Relaxed surfaces of RaSiC3 (P6/mmm)

Miller indices refer to the conventional cell with roughly a = 4.3 Å, c = 10.7 Å. A slab's termination, or an adsorbate's site, needn't be the most stable one. Unless it was free, the lattice is the bulk crystal's, which may come from another functional.

A (0001) slab (6 C, 2 Ra and 2 Si atoms), relaxed in r2SCAN with the first 3 atoms held:
10
Lattice="4.3078 0 0 -2.1539 3.7307 0 0 0 23.7277" pbc="T T F"
Ra 0 0 10.831
Si 2.154 1.244 13.299
Si 0 2.487 13.299
C 1.436 0 7.917
C 2.872 0 7.917
C -0.718 1.243 7.917
C 0.718 1.243 7.917
C -1.436 2.487 7.917
C 1.436 2.487 7.917
Ra 0 0 15.704
